Relaxed structures from a DFT study of trisilylamine adsorbed on α-cristobalite SiO2(101) with 4.9 single silanols per nm²

They can include metastable forms and reference structures, such as a clean host or a free molecule. Learned potentials proposed many of the starting structures, and made any amorphous part.

A slab (H25NO64Si35), relaxed in r2SCAN+rVV10 with the first 40 atoms held:
125
Lattice="12.8567 0 0 -2.0524 12.6918 0 0 0 29" pbc="T T F"
H 7.08 2.814 5
H 3.353 5.987 5
H -0.375 9.16 5
H 8.755 12.333 5
H 1.73 0.184 5.474
H 10.859 3.357 5.474
H 7.132 6.53 5.474
H 3.405 9.703 5.474
O 5.86 1.102 6.332
O 2.133 4.275 6.332
O 11.262 7.448 6.332
O 7.535 10.621 6.332
Si 6.589 2.542 6.355
Si 2.862 5.715 6.355
Si -0.866 8.888 6.355
Si 8.264 12.061 6.355
Si 2.254 0.294 6.843
O 9.267 0.518 6.773
Si 11.383 3.467 6.843
O 5.539 3.691 6.773
Si 7.656 6.64 6.843
O 1.812 6.864 6.773
Si 3.929 9.813 6.843
O 10.941 10.037 6.773
O 0 2.816 6.898
O 9.129 5.989 6.898
O 5.402 9.162 6.898
O 1.675 12.335 6.898
Si 5.232 0.017 7.345
O 2.383 1.84 7.29
Si 1.505 3.19 7.345
O 11.512 5.013 7.29
Si 10.634 6.363 7.345
O 7.785 8.186 7.29
Si 6.907 9.536 7.345
O 4.058 11.358 7.29
O 7.806 2.577 7.414
O 4.078 5.75 7.414
O 0.351 8.923 7.414
O 9.48 12.096 7.414
Si 9.106 1.717 7.853
O 10.406 2.675 7.864
Si 5.379 4.894 7.853
O 6.681 5.849 7.863
Si 1.65 8.064 7.852
O 2.952 9.02 7.863
Si 10.778 11.237 7.853
O -0.775 12.193 7.863
O 5.23 0.644 8.835
O 1.519 3.825 8.827
O 10.649 7.016 8.82
O 6.949 10.185 8.816
O 8.918 1.133 9.348
O 1.459 7.48 9.346
O 10.577 10.662 9.349
O 5.196 4.339 9.359
O 9.196 5.367 10.245
O 5.437 8.547 10.204
Si 6.242 9.952 10.238
Si 4.559 0.434 10.288
O 0.038 2.189 10.259
Si 0.838 3.598 10.267
Si 9.975 6.787 10.262
O 1.687 11.73 10.289
O 5.232 11.175 10.53
O 3.588 1.678 10.628
O -0.17 4.821 10.585
O 8.956 7.994 10.596
Si 9.374 1.358 10.888
Si 5.663 4.578 10.893
Si 1.922 7.714 10.882
Si 11.041 10.88 10.887
O 3.396 7.114 11.145
O -0.356 10.249 11.139
O 10.843 0.756 11.165
O 9.487 2.93 11.233
O 7.13 3.97 11.158
O 2.036 9.285 11.225
O -1.689 12.448 11.248
O 5.783 6.148 11.258
O 5.724 0.42 11.414
Si 12.393 1.133 11.392
O 1.993 3.623 11.399
Si 8.685 4.32 11.379
O 11.136 6.811 11.389
Si 4.939 7.518 11.36
O 7.379 9.964 11.388
Si 1.184 10.648 11.396
Si -0.402 5.939 11.736
Si 8.708 9.114 11.744
Si 5.004 12.249 11.722
O 8.306 0.582 11.828
Si 3.339 2.806 11.769
O 4.601 3.816 11.842
O 0.872 6.931 11.834
O 9.973 10.115 11.835
O 8.953 4.977 12.849
O 5.17 8.245 12.805
O -0.226 1.801 12.858
O 1.368 11.257 12.888
H 9.88 4.98 13.133
O -0.773 5.212 13.147
H 4.954 10.497 13.126
O 4.721 11.436 13.108
H 0.67 1.723 13.215
O 2.997 2.142 13.21
H 6.069 8.184 13.161
O 8.345 8.396 13.16
H 2.269 11.321 13.225
H -0.355 4.366 13.343
H 8.775 7.559 13.368
H 3.655 1.576 13.63
H 7.145 2.855 13.695
H 7.525 12.08 14.079
H 9.488 2.314 14.154
H 5.171 0.724 14.341
Si 8.121 2.415 14.721
N 7.662 0.827 15.269
Si 6.842 12.298 15.378
Si 5.994 0.52 15.572
H 8.124 3.403 15.828
H 6.222 11.031 15.834
H 3.735 11.826 16.044
H 9.928 0.02 16.362
H 5.462 1.483 16.571

A slab (H25NO64Si35), relaxed in r2SCAN+rVV10 with the first 40 atoms held:
125
Lattice="12.8567 0 0 -2.0524 12.6918 0 0 0 29" pbc="T T F"
H 7.08 2.814 5
H 3.353 5.987 5
H -0.375 9.16 5
H 8.755 12.333 5
H 1.73 0.184 5.474
H 10.859 3.357 5.474
H 7.132 6.53 5.474
H 3.405 9.703 5.474
O 5.86 1.102 6.332
O 2.133 4.275 6.332
O 11.262 7.448 6.332
O 7.535 10.621 6.332
Si 6.589 2.542 6.355
Si 2.862 5.715 6.355
Si -0.866 8.888 6.355
Si 8.264 12.061 6.355
Si 2.254 0.294 6.843
O 9.267 0.518 6.773
Si 11.383 3.467 6.843
O 5.539 3.691 6.773
Si 7.656 6.64 6.843
O 1.812 6.864 6.773
Si 3.929 9.813 6.843
O 10.941 10.037 6.773
O 0 2.816 6.898
O 9.129 5.989 6.898
O 5.402 9.162 6.898
O 1.675 12.335 6.898
Si 5.232 0.017 7.345
O 2.383 1.84 7.29
Si 1.505 3.19 7.345
O 11.512 5.013 7.29
Si 10.634 6.363 7.345
O 7.785 8.186 7.29
Si 6.907 9.536 7.345
O 4.058 11.358 7.29
O 7.806 2.577 7.414
O 4.078 5.75 7.414
O 0.351 8.923 7.414
O 9.48 12.096 7.414
Si 9.107 1.72 7.845
O 10.407 2.678 7.863
Si 5.378 4.89 7.854
O 6.679 5.848 7.863
Si 1.649 8.064 7.853
O 2.953 9.018 7.865
Si 10.78 11.238 7.852
O -0.774 12.194 7.863
O 5.257 0.658 8.823
O 1.534 3.839 8.82
O 10.652 7.01 8.822
O 6.89 10.17 8.832
O 8.934 1.124 9.334
O 5.202 4.299 9.348
O 1.442 7.49 9.349
O 10.593 10.67 9.353
O 0.082 2.183 10.239
O 1.76 11.684 10.247
Si 4.591 0.413 10.266
Si 0.866 3.6 10.263
O 9.16 5.399 10.258
Si 9.979 6.795 10.267
O 5.478 8.54 10.332
Si 6.252 9.96 10.3
O 3.565 1.618 10.592
O -0.155 4.805 10.595
O 8.989 8.022 10.605
O 5.242 11.173 10.653
Si 9.425 1.387 10.852
Si 5.671 4.519 10.886
Si 1.936 7.685 10.88
Si 11.086 10.887 10.882
O 10.884 0.763 11.133
O 3.399 7.05 11.09
O -0.304 10.265 11.118
O 9.553 2.963 11.166
O 7.143 3.909 11.152
O 5.785 6.086 11.239
O -1.642 12.455 11.25
O 2.067 9.25 11.26
O 5.747 0.445 11.394
Si 12.432 1.137 11.374
O 2.025 3.615 11.392
Si 8.688 4.311 11.366
O 11.143 6.79 11.392
Si 4.931 7.449 11.407
O 7.446 10.008 11.39
Si 1.243 10.631 11.372
Si 3.343 2.742 11.74
Si -0.394 5.924 11.743
O 8.358 0.655 11.819
O 4.619 3.73 11.832
O 0.879 6.915 11.838
Si 8.757 9.14 11.757
O 10.037 10.126 11.849
Si 5.046 12.327 11.776
O -0.201 1.809 12.843
O 1.458 11.307 12.842
O 8.939 4.917 12.86
O 5.037 8.027 12.913
H 9.866 4.939 13.141
H 0.706 1.771 13.178
O 2.988 2.014 13.155
O -0.761 5.195 13.155
H 5.908 8.27 13.246
O 8.417 8.439 13.183
O 4.837 11.678 13.243
H 3.38 1.149 13.315
H -0.361 4.337 13.33
H 2.316 11.155 13.256
H 8.799 7.577 13.372
H 8.236 11.865 13.549
H 9.794 2.138 13.947
H 7.349 2.245 14.029
H 5.393 12.058 13.952
Si 8.586 1.927 14.78
Si 7.991 12 15.002
N 8.582 0.241 15.273
H 7.767 10.67 15.62
H 9.164 12.648 15.64
H 8.66 2.801 15.978
H 4.966 11.143 16.429
Si 5.52 12.502 16.633
H 6.471 0.802 16.694
H 6.277 12.531 17.91

A slab (H25NO64Si35), relaxed in r2SCAN+rVV10 with the first 40 atoms held:
125
Lattice="12.8567 0 0 -2.0524 12.6918 0 0 0 29" pbc="T T F"
H 7.08 2.814 5
H 3.353 5.987 5
H -0.375 9.16 5
H 8.755 12.333 5
H 1.73 0.184 5.474
H 10.859 3.357 5.474
H 7.132 6.53 5.474
H 3.405 9.703 5.474
O 5.86 1.102 6.332
O 2.133 4.275 6.332
O 11.262 7.448 6.332
O 7.535 10.621 6.332
Si 6.589 2.542 6.355
Si 2.862 5.715 6.355
Si -0.866 8.888 6.355
Si 8.264 12.061 6.355
Si 2.254 0.294 6.843
O 9.267 0.518 6.773
Si 11.383 3.467 6.843
O 5.539 3.691 6.773
Si 7.656 6.64 6.843
O 1.812 6.864 6.773
Si 3.929 9.813 6.843
O 10.941 10.037 6.773
O 0 2.816 6.898
O 9.129 5.989 6.898
O 5.402 9.162 6.898
O 1.675 12.335 6.898
Si 5.232 0.017 7.345
O 2.383 1.84 7.29
Si 1.505 3.19 7.345
O 11.512 5.013 7.29
Si 10.634 6.363 7.345
O 7.785 8.186 7.29
Si 6.907 9.536 7.345
O 4.058 11.358 7.29
O 7.806 2.577 7.414
O 4.078 5.75 7.414
O 0.351 8.923 7.414
O 9.48 12.096 7.414
Si 9.106 1.718 7.853
O 10.407 2.675 7.864
Si 5.379 4.892 7.852
O 6.679 5.849 7.864
Si 1.65 8.065 7.85
O 2.953 9.02 7.864
Si 10.78 11.237 7.854
O -0.775 12.194 7.863
O 5.245 0.659 8.824
O 1.514 3.828 8.828
O 10.649 7.014 8.818
O 6.929 10.185 8.821
O 1.456 7.485 9.346
O 8.914 1.143 9.351
O 5.196 4.313 9.35
O 10.594 10.655 9.35
O 9.197 5.361 10.248
O 5.474 8.539 10.246
Si 4.568 0.433 10.267
O 0.06 2.19 10.274
Si 0.846 3.605 10.276
Si 9.977 6.78 10.26
Si 6.256 9.957 10.264
O 1.72 11.714 10.254
O 3.563 1.652 10.598
O -0.164 4.822 10.606
O 8.958 7.989 10.59
O 5.24 11.167 10.594
Si 9.389 1.362 10.886
Si 5.67 4.535 10.885
Si 1.94 7.713 10.874
Si 11.063 10.876 10.887
O 10.855 0.742 11.136
O 7.14 3.93 11.146
O 3.415 7.109 11.114
O -0.325 10.265 11.148
O 9.514 2.93 11.246
O 5.79 6.106 11.238
O 2.057 9.281 11.23
O -1.675 12.444 11.242
O 5.73 0.452 11.394
Si 12.399 1.126 11.392
O 2.013 3.636 11.4
Si 8.688 4.309 11.381
O 11.145 6.819 11.378
Si 4.96 7.481 11.365
O 7.413 9.977 11.396
Si 1.22 10.653 11.382
Si 3.336 2.773 11.749
Si -0.396 5.954 11.743
Si 8.732 9.107 11.743
Si 5.004 12.287 11.744
O 8.326 0.591 11.834
O 4.611 3.764 11.834
O 0.897 6.926 11.832
O 10.006 10.098 11.835
O 8.925 4.983 12.845
O 5.188 8.137 12.844
O -0.258 1.764 12.872
O 1.456 11.308 12.854
H 0.646 1.789 13.212
O 2.992 2.058 13.171
H 9.829 4.93 13.184
O -0.785 5.272 13.168
H 6.098 8.102 13.173
O 8.373 8.38 13.157
H 2.362 11.263 13.188
O 4.65 11.567 13.162
H 8.787 7.53 13.342
H 3.405 1.21 13.362
H 5.093 10.739 13.371
H -0.23 4.567 13.525
H 3.416 5.962 13.693
H 2.551 8.242 13.961
H -0.308 8.037 14.24
Si 2.901 6.974 14.646
H 0.812 3.816 14.865
N 1.439 6.367 15.374
Si 0.06 7.412 15.534
H 3.945 7.242 15.667
Si 1.411 4.723 15.894
H 11.781 6.606 16.044
H 2.804 4.263 16.11
H 0.348 8.506 16.497
H 0.613 4.562 17.132

A slab (H25NO64Si35), relaxed in r2SCAN+rVV10 with the first 40 atoms held:
125
Lattice="12.8567 0 0 -2.0524 12.6918 0 0 0 29" pbc="T T F"
H 7.08 2.814 5
H 3.353 5.987 5
H -0.375 9.16 5
H 8.755 12.333 5
H 1.73 0.184 5.474
H 10.859 3.357 5.474
H 7.132 6.53 5.474
H 3.405 9.703 5.474
O 5.86 1.102 6.332
O 2.133 4.275 6.332
O 11.262 7.448 6.332
O 7.535 10.621 6.332
Si 6.589 2.542 6.355
Si 2.862 5.715 6.355
Si -0.866 8.888 6.355
Si 8.264 12.061 6.355
Si 2.254 0.294 6.843
O 9.267 0.518 6.773
Si 11.383 3.467 6.843
O 5.539 3.691 6.773
Si 7.656 6.64 6.843
O 1.812 6.864 6.773
Si 3.929 9.813 6.843
O 10.941 10.037 6.773
O 0 2.816 6.898
O 9.129 5.989 6.898
O 5.402 9.162 6.898
O 1.675 12.335 6.898
Si 5.232 0.017 7.345
O 2.383 1.84 7.29
Si 1.505 3.19 7.345
O 11.512 5.013 7.29
Si 10.634 6.363 7.345
O 7.785 8.186 7.29
Si 6.907 9.536 7.345
O 4.058 11.358 7.29
O 7.806 2.577 7.414
O 4.078 5.75 7.414
O 0.351 8.923 7.414
O 9.48 12.096 7.414
Si 9.107 1.721 7.844
O 10.408 2.677 7.864
Si 5.378 4.89 7.854
O 6.679 5.848 7.863
Si 1.649 8.064 7.852
O 2.953 9.019 7.864
Si 10.78 11.237 7.852
O -0.775 12.194 7.864
O 5.258 0.657 8.824
O 1.531 3.833 8.825
O 10.657 7.014 8.82
O 6.894 10.168 8.833
O 8.931 1.132 9.335
O 5.197 4.3 9.348
O 1.444 7.49 9.348
O 10.59 10.661 9.349
O 9.171 5.39 10.239
O 1.757 11.683 10.245
Si 4.594 0.409 10.268
O 0.093 2.181 10.263
Si 0.874 3.599 10.273
Si 9.982 6.79 10.262
O 5.485 8.536 10.332
Si 6.259 9.956 10.303
O 3.571 1.615 10.598
O -0.146 4.804 10.608
O 8.986 8.011 10.601
O 5.249 11.169 10.655
Si 9.426 1.39 10.852
Si 5.677 4.517 10.882
Si 1.942 7.687 10.878
Si 11.085 10.872 10.878
O 10.884 0.758 11.121
O 7.15 3.907 11.132
O 3.404 7.049 11.086
O -0.302 10.251 11.107
O 9.56 2.963 11.179
O 5.79 6.083 11.24
O -1.641 12.44 11.241
O 2.076 9.252 11.258
O 5.75 0.433 11.397
Si 12.432 1.12 11.376
O 2.037 3.615 11.399
Si 8.692 4.313 11.357
O 11.145 6.788 11.388
Si 4.936 7.446 11.406
O 7.452 10.003 11.394
Si 1.242 10.628 11.368
Si 3.354 2.739 11.746
Si -0.389 5.932 11.747
O 8.361 0.655 11.819
O 4.631 3.727 11.835
O 0.885 6.921 11.838
Si 8.759 9.126 11.758
O 10.04 10.111 11.847
Si 5.053 12.322 11.777
O 8.927 4.948 12.84
O 1.447 11.305 12.838
O -0.216 1.757 12.866
O 5.039 8.024 12.913
H 0.694 1.732 13.196
O 3.007 2.014 13.165
H 9.841 4.931 13.158
O -0.757 5.22 13.167
H 5.908 8.277 13.243
O 8.421 8.412 13.178
O 4.857 11.667 13.244
H 3.392 1.143 13.316
H 8.767 7.528 13.334
H 2.294 11.136 13.267
H -0.308 4.399 13.387
H 6.903 2.168 13.776
H 8.336 12.349 13.846
H 9.898 2.058 13.871
H 5.378 12.081 13.957
Si 9.96 0.811 14.667
Si 7.201 1.86 15.194
N 8.342 0.535 15.298
H 10.914 0.993 15.791
H 5.964 1.417 15.887
H 7.727 3.076 15.86
H 4.862 11.322 16.446
H 7.285 11.167 16.546
Si 6.122 12.085 16.61
H 8.155 0.076 17.928
